Relaxed surfaces of WO3 (P-421m)

Miller indices refer to the conventional cell with roughly a = 12.1 Å, c = 3.9 Å. A slab's termination, or an adsorbate's site, needn't be the most stable one. Unless it was free, the lattice is the bulk crystal's, which may come from another functional.

A (001) slab with H2O added as an adsorbate (2 H, 61 O and 20 W atoms), relaxed in r2SCAN+U with the first 35 atoms held:
83
Lattice="12.0203 0 0 0 12.0203 0 0 0 22.8215" pbc="T T F"
O 12.018 6.012 5.913
O 9.524 0.862 6.053
O 6.87 3.518 6.053
O 5.146 8.504 6.054
O 2.489 11.16 6.053
W 12.017 6.011 7.595
W 9.511 0.896 7.735
W 6.902 3.502 7.735
W 5.109 8.517 7.736
W 2.501 11.125 7.735
O 0.053 4.11 7.926
O 1.897 5.954 7.927
O 10.117 6.066 7.926
O 11.963 7.91 7.928
O 1.7 0.931 8.004
O 8.53 2.523 7.994
O 5.076 4.308 8.003
O 6.939 7.713 8.003
O 3.484 9.497 7.993
O 10.315 11.09 8.003
O 7.829 0.023 8.096
O 11.194 1.692 8.088
O 6.03 1.822 8.093
O 7.699 5.187 8.091
O 4.315 6.833 8.088
O 5.985 10.197 8.099
O 0.82 10.328 8.087
O 4.185 11.996 8.097
O 2.507 3.5 8.288
O 9.509 8.52 8.287
W 0.875 2.5 8.509
W 3.508 5.131 8.509
W 8.505 6.887 8.509
W 11.136 9.52 8.509
W 6.006 -0.001 8.581
O 9.539 0.812 10.091
O 6.816 3.53 10.091
O 0.01 6.031 10.054
O 5.209 8.485 10.103
O 2.47 11.227 10.104
O 0.813 2.446 10.227
O 3.546 5.201 10.227
O 8.456 6.827 10.227
O 11.206 9.56 10.227
O 6.007 0.002 10.308
W 9.519 0.885 11.811
W 6.889 3.514 11.811
W 0.001 6.018 11.788
W 5.128 8.512 11.822
W 2.497 11.145 11.823
O 8.522 2.517 12.038
O 3.496 9.513 12.04
O 0.021 4.148 12.11
O 10.156 6.036 12.13
O 5.188 4.316 12.236
O 1.849 5.979 12.175
O 11.985 7.865 12.177
O 10.319 11.202 12.236
O 1.69 0.821 12.281
O 11.088 1.691 12.328
O 2.531 3.478 12.299
O 7.698 5.084 12.323
O 4.311 6.941 12.333
O 6.826 7.706 12.273
O 9.483 8.544 12.304
O 0.925 10.328 12.332
O 7.908 0.061 12.397
O 6.066 1.903 12.399
O 5.951 10.125 12.397
O 4.109 11.968 12.398
W 0.899 2.521 12.561
W 3.505 5.114 12.573
W 8.523 6.915 12.564
W 11.12 9.521 12.575
W 6.01 0.005 12.729
O 0.829 2.626 14.249
O 11.983 5.951 14.198
O 3.479 5.133 14.259
O 8.608 6.845 14.252
O 11.141 9.499 14.261
O 6.01 0.003 14.412
H 0.261 5.128 14.609
H 11.141 6.175 14.617

A (001) slab with H2O added as an adsorbate (2 H, 61 O and 20 W atoms), relaxed in r2SCAN+U with the first 35 atoms held:
83
Lattice="12.0203 0 0 0 12.0203 0 0 0 22.8215" pbc="T T F"
O 12.018 6.012 5.913
O 9.524 0.862 6.053
O 6.87 3.518 6.053
O 5.146 8.504 6.054
O 2.489 11.16 6.053
W 12.017 6.011 7.595
W 9.511 0.896 7.735
W 6.902 3.502 7.735
W 5.109 8.517 7.736
W 2.501 11.125 7.735
O 0.053 4.11 7.926
O 1.897 5.954 7.927
O 10.117 6.066 7.926
O 11.963 7.91 7.928
O 1.7 0.931 8.004
O 8.53 2.523 7.994
O 5.076 4.308 8.003
O 6.939 7.713 8.003
O 3.484 9.497 7.993
O 10.315 11.09 8.003
O 7.829 0.023 8.096
O 11.194 1.692 8.088
O 6.03 1.822 8.093
O 7.699 5.187 8.091
O 4.315 6.833 8.088
O 5.985 10.197 8.099
O 0.82 10.328 8.087
O 4.185 11.996 8.097
O 2.507 3.5 8.288
O 9.509 8.52 8.287
W 0.875 2.5 8.509
W 3.508 5.131 8.509
W 8.505 6.887 8.509
W 11.136 9.52 8.509
W 6.006 -0.001 8.581
O 11.995 6.021 10.004
O 5.266 8.425 10.032
O 9.533 0.852 10.073
O 6.773 3.525 10.09
O 0.778 2.522 10.226
O 3.514 5.205 10.229
O 8.456 6.801 10.227
O 11.218 9.546 10.235
O 2.387 11.162 10.201
O 6.107 0.015 10.305
W 11.971 6.05 11.73
W 5.087 8.516 11.745
W 9.53 0.951 11.791
W 6.817 3.499 11.81
O 3.575 9.498 11.898
O 8.518 2.533 11.996
W 2.575 11.304 11.951
O 4.231 0.048 12.105
O 1.663 0.907 12.168
O 5.151 4.313 12.217
O 1.78 6.014 12.228
O 10.148 6.034 12.188
O 11.921 7.849 12.202
O 9.378 8.524 12.238
O 10.293 11.215 12.15
O 11.09 1.723 12.329
O 2.497 3.525 12.313
O 11.996 4.227 12.26
O 4.292 6.923 12.271
O 6.796 7.666 12.291
O 6.011 10.118 12.302
O 6.091 1.895 12.412
O 7.677 5.043 12.38
O 7.964 0.09 12.497
W 10.926 9.491 12.517
O 0.888 10.252 12.488
W 0.88 2.585 12.592
W 3.472 5.17 12.571
W 8.429 6.838 12.598
W 6.089 11.971 12.669
H 1.164 10.113 13.418
O 2.663 10.981 13.916
O 10.971 9.513 14.204
O 0.864 2.533 14.275
O 3.497 5.193 14.254
O 8.519 6.875 14.278
O 5.864 11.925 14.344
H 3.432 11.226 14.441

A (001) slab with H2O added as an adsorbate (2 H, 61 O and 20 W atoms), relaxed in r2SCAN+U with the first 35 atoms held:
83
Lattice="12.0203 0 0 0 12.0203 0 0 0 22.8215" pbc="T T F"
O 12.018 6.012 5.913
O 9.524 0.862 6.053
O 6.87 3.518 6.053
O 5.146 8.504 6.054
O 2.489 11.16 6.053
W 12.017 6.011 7.595
W 9.511 0.896 7.735
W 6.902 3.502 7.735
W 5.109 8.517 7.736
W 2.501 11.125 7.735
O 0.053 4.11 7.926
O 1.897 5.954 7.927
O 10.117 6.066 7.926
O 11.963 7.91 7.928
O 1.7 0.931 8.004
O 8.53 2.523 7.994
O 5.076 4.308 8.003
O 6.939 7.713 8.003
O 3.484 9.497 7.993
O 10.315 11.09 8.003
O 7.829 0.023 8.096
O 11.194 1.692 8.088
O 6.03 1.822 8.093
O 7.699 5.187 8.091
O 4.315 6.833 8.088
O 5.985 10.197 8.099
O 0.82 10.328 8.087
O 4.185 11.996 8.097
O 2.507 3.5 8.288
O 9.509 8.52 8.287
W 0.875 2.5 8.509
W 3.508 5.131 8.509
W 8.505 6.887 8.509
W 11.136 9.52 8.509
W 6.006 -0.001 8.581
O 12.011 5.998 10.016
O 9.535 0.811 10.086
O 6.807 3.532 10.085
O 5.224 8.473 10.085
O 2.499 11.207 10.119
O 0.792 2.497 10.228
O 3.524 5.205 10.229
O 8.488 6.821 10.229
O 11.182 9.523 10.229
O 6.038 0.007 10.307
W 12.011 6.006 11.743
W 9.517 0.891 11.806
W 6.883 3.514 11.804
W 5.133 8.508 11.803
W 2.498 11.133 11.847
O 8.524 2.522 12.014
O 3.519 9.499 12.007
O 1.681 0.837 12.185
O 5.181 4.321 12.225
O 1.816 5.987 12.225
O 10.188 6.023 12.228
O 11.985 7.822 12.225
O 0.88 10.295 12.184
O 10.309 11.194 12.215
O 11.085 1.7 12.326
O 2.52 3.489 12.321
O 0.016 4.187 12.25
O 7.705 5.078 12.324
O 4.309 6.937 12.313
O 6.835 7.698 12.25
O 4.148 11.997 12.296
O 7.916 0.073 12.423
O 6.078 1.911 12.402
O 9.493 8.528 12.364
O 5.967 10.121 12.377
W 0.902 2.504 12.574
W 3.501 5.122 12.579
W 8.51 6.898 12.602
W 11.119 9.522 12.556
W 6.008 -0.001 12.704
O 11.247 9.593 14.242
O 2.493 11.008 14.188
O 0.892 2.443 14.262
O 3.516 5.148 14.263
O 8.498 6.85 14.285
O 5.93 12.012 14.391
H 1.63 10.879 14.6
H 2.951 11.706 14.668

A (001) slab with NH3 added as an adsorbate (3 H, 1 N, 60 O and 20 W atoms), relaxed in r2SCAN+U with the first 35 atoms held:
84
Lattice="12.0203 0 0 0 12.0203 0 0 0 22.8215" pbc="T T F"
O 12.018 6.012 5.913
O 9.524 0.862 6.053
O 6.87 3.518 6.053
O 5.146 8.504 6.054
O 2.489 11.16 6.053
W 12.017 6.011 7.595
W 9.511 0.896 7.735
W 6.902 3.502 7.735
W 5.109 8.517 7.736
W 2.501 11.125 7.735
O 0.053 4.11 7.926
O 1.897 5.954 7.927
O 10.117 6.066 7.926
O 11.963 7.91 7.928
O 1.7 0.931 8.004
O 8.53 2.523 7.994
O 5.076 4.308 8.003
O 6.939 7.713 8.003
O 3.484 9.497 7.993
O 10.315 11.09 8.003
O 7.829 0.023 8.096
O 11.194 1.692 8.088
O 6.03 1.822 8.093
O 7.699 5.187 8.091
O 4.315 6.833 8.088
O 5.985 10.197 8.099
O 0.82 10.328 8.087
O 4.185 11.996 8.097
O 2.507 3.5 8.288
O 9.509 8.52 8.287
W 0.875 2.5 8.509
W 3.508 5.131 8.509
W 8.505 6.887 8.509
W 11.136 9.52 8.509
W 6.006 -0.001 8.581
O 12.009 5.991 10.018
O 9.53 0.804 10.089
O 6.806 3.535 10.083
O 5.193 8.485 10.089
O 2.498 11.167 10.122
O 0.79 2.504 10.229
O 3.523 5.206 10.229
O 8.487 6.819 10.229
O 11.18 9.524 10.228
O 6.06 0.013 10.307
W 12.008 6.006 11.745
W 9.514 0.894 11.808
W 6.886 3.52 11.802
W 5.132 8.511 11.808
W 2.496 11.135 11.862
O 8.529 2.53 12.006
O 3.521 9.502 12.078
O 1.68 0.839 12.163
O 5.179 4.325 12.222
O 1.814 5.984 12.225
O 10.184 6.018 12.228
O 6.828 7.699 12.244
O 11.981 7.817 12.224
O 0.868 10.291 12.184
O 10.303 11.196 12.226
O 4.167 12.016 12.22
O 11.086 1.698 12.324
O 2.52 3.488 12.321
O 0.015 4.186 12.267
O 7.702 5.083 12.326
O 4.304 6.939 12.316
O 9.489 8.526 12.344
O 7.917 0.085 12.439
O 6.084 1.923 12.413
O 5.975 10.127 12.359
W 0.902 2.506 12.569
W 3.502 5.123 12.578
W 8.513 6.906 12.595
W 11.121 9.527 12.556
W 6 0.006 12.684
O 11.227 9.568 14.243
N 2.5 11.125 14.229
O 0.905 2.413 14.257
O 3.516 5.15 14.263
O 8.499 6.866 14.279
O 5.868 11.989 14.372
H 2.071 10.287 14.61
H 3.435 11.209 14.619
H 1.963 11.915 14.577

A (001) slab with NH3 added as an adsorbate (3 H, 1 N, 60 O and 20 W atoms), relaxed in r2SCAN+U with the first 35 atoms held:
84
Lattice="12.0203 0 0 0 12.0203 0 0 0 22.8215" pbc="T T F"
O 12.018 6.012 5.913
O 9.524 0.862 6.053
O 6.87 3.518 6.053
O 5.146 8.504 6.054
O 2.489 11.16 6.053
W 12.017 6.011 7.595
W 9.511 0.896 7.735
W 6.902 3.502 7.735
W 5.109 8.517 7.736
W 2.501 11.125 7.735
O 0.053 4.11 7.926
O 1.897 5.954 7.927
O 10.117 6.066 7.926
O 11.963 7.91 7.928
O 1.7 0.931 8.004
O 8.53 2.523 7.994
O 5.076 4.308 8.003
O 6.939 7.713 8.003
O 3.484 9.497 7.993
O 10.315 11.09 8.003
O 7.829 0.023 8.096
O 11.194 1.692 8.088
O 6.03 1.822 8.093
O 7.699 5.187 8.091
O 4.315 6.833 8.088
O 5.985 10.197 8.099
O 0.82 10.328 8.087
O 4.185 11.996 8.097
O 2.507 3.5 8.288
O 9.509 8.52 8.287
W 0.875 2.5 8.509
W 3.508 5.131 8.509
W 8.505 6.887 8.509
W 11.136 9.52 8.509
W 6.006 -0.001 8.581
O 0.004 6.017 10.048
O 9.538 0.804 10.095
O 6.809 3.529 10.095
O 5.206 8.484 10.1
O 2.472 11.22 10.099
O 0.814 2.444 10.227
O 3.557 5.196 10.227
O 8.45 6.829 10.227
O 11.202 9.571 10.227
O 6.006 0.001 10.309
W 9.516 0.88 11.814
W 6.885 3.509 11.814
W 12.018 6.012 11.793
W 5.127 8.508 11.818
W 2.495 11.141 11.818
O 8.519 2.512 12.04
O 3.495 9.509 12.042
O 0.021 4.142 12.118
O 1.862 5.985 12.143
O 10.148 6.034 12.117
O 11.991 7.875 12.142
O 1.693 0.819 12.264
O 11.087 1.688 12.328
O 2.53 3.476 12.295
O 5.187 4.311 12.252
O 7.695 5.08 12.326
O 4.316 6.94 12.331
O 6.826 7.706 12.265
O 9.483 8.544 12.295
O 0.927 10.329 12.329
O 10.318 11.201 12.252
O 7.905 0.057 12.398
O 6.064 1.898 12.399
O 5.951 10.121 12.401
O 4.108 11.964 12.402
W 0.893 2.511 12.558
W 3.496 5.106 12.565
W 8.518 6.907 12.558
W 11.113 9.511 12.564
W 6.006 12.019 12.73
O 0.839 2.596 14.247
N 12.008 6.002 14.188
O 8.604 6.851 14.247
O 3.442 5.152 14.253
O 11.16 9.457 14.252
O 6.008 0 14.415
H 0.255 5.098 14.567
H 11.092 6.23 14.565
H 0.64 6.685 14.559

A (001) slab (60 O and 20 W atoms), relaxed in r2SCAN+U with the first 35 atoms held:
80
Lattice="12.0203 0 0 0 12.0203 0 0 0 22.8215" pbc="T T F"
O 12.018 6.012 5.913
O 9.524 0.862 6.053
O 6.87 3.518 6.053
O 5.146 8.504 6.054
O 2.489 11.16 6.053
W 12.017 6.011 7.595
W 9.511 0.896 7.735
W 6.902 3.502 7.735
W 5.109 8.517 7.736
W 2.501 11.125 7.735
O 0.053 4.11 7.926
O 1.897 5.954 7.927
O 10.117 6.066 7.926
O 11.963 7.91 7.928
O 1.7 0.931 8.004
O 8.53 2.523 7.994
O 5.076 4.308 8.003
O 6.939 7.713 8.003
O 3.484 9.497 7.993
O 10.315 11.09 8.003
O 7.829 0.023 8.096
O 11.194 1.692 8.088
O 6.03 1.822 8.093
O 7.699 5.187 8.091
O 4.315 6.833 8.088
O 5.985 10.197 8.099
O 0.82 10.328 8.087
O 4.185 11.996 8.097
O 2.507 3.5 8.288
O 9.509 8.52 8.287
W 0.875 2.5 8.509
W 3.508 5.131 8.509
W 8.505 6.887 8.509
W 11.136 9.52 8.509
W 6.006 -0.001 8.581
O 12.016 6.009 10.015
O 9.537 0.805 10.093
O 6.811 3.528 10.093
O 5.198 8.488 10.092
O 2.477 11.211 10.092
O 0.801 2.483 10.228
O 3.527 5.204 10.228
O 8.488 6.816 10.228
O 11.21 9.54 10.228
O 6.007 0.002 10.308
W 12.016 6.009 11.742
W 9.517 0.879 11.812
W 6.885 3.51 11.812
W 5.127 8.508 11.812
W 2.496 11.14 11.812
O 8.516 2.508 12.032
O 3.496 9.508 12.033
O 1.687 0.821 12.229
O 0.018 4.187 12.229
O 5.183 4.317 12.232
O 1.818 5.986 12.226
O 10.194 6.03 12.226
O 6.829 7.7 12.231
O 11.994 7.83 12.226
O 10.325 11.196 12.234
O 11.085 1.701 12.319
O 2.519 3.486 12.324
O 7.709 5.077 12.319
O 4.304 6.94 12.321
O 9.495 8.531 12.326
O 0.928 10.316 12.32
O 7.906 0.054 12.395
O 6.063 1.899 12.397
O 5.95 10.118 12.394
O 4.106 11.962 12.395
W 0.894 2.506 12.586
W 3.5 5.114 12.586
W 8.513 6.907 12.585
W 11.121 9.514 12.586
W 6.007 12.019 12.726
O 0.862 2.49 14.268
O 3.513 5.144 14.268
O 8.499 6.873 14.267
O 11.153 9.527 14.268
O 6.006 12.017 14.409
